Relaxed structures from a DFT study of gaseous SiF2(SH); name: difluoro(sulfanyl)silicon

They can include metastable forms and fragments. An ion may have rearranged or come apart. Learned potentials proposed many of the starting structures.

The neutral form of SiF2(SH) (2 F, 1 H, 1 S and 1 Si atoms, doublet), relaxed in ωB97X-D3(BJ):
5
pbc="F F F"
Si 0.598 -0.361 -0.156
F 0.398 -1.295 -1.434
F 1.239 1.007 -0.678
S -1.349 -0.061 0.636
H -0.886 0.709 1.632

The cation of SiF2(SH) (2 F, 1 H, 1 S and 1 Si atoms, charge +1, singlet), relaxed in ωB97X-D3(BJ):
5
pbc="F F F"
Si 0.267 -0.279 -0.388
F 0.377 -1.529 -1.274
F 1.379 0.768 -0.578
S -1.249 -0.08 0.917
H -0.775 1.12 1.323

The anion of SiF2(SH) (2 F, 1 H, 1 S and 1 Si atoms, charge -1, singlet), relaxed in ωB97X-D3(BJ):
5
pbc="F F F"
Si 0.772 -0.392 0.005
F 0.197 -1.501 -1.104
F 1.318 0.715 -1.12
S -1.241 0.618 0.449
H -1.046 0.559 1.77
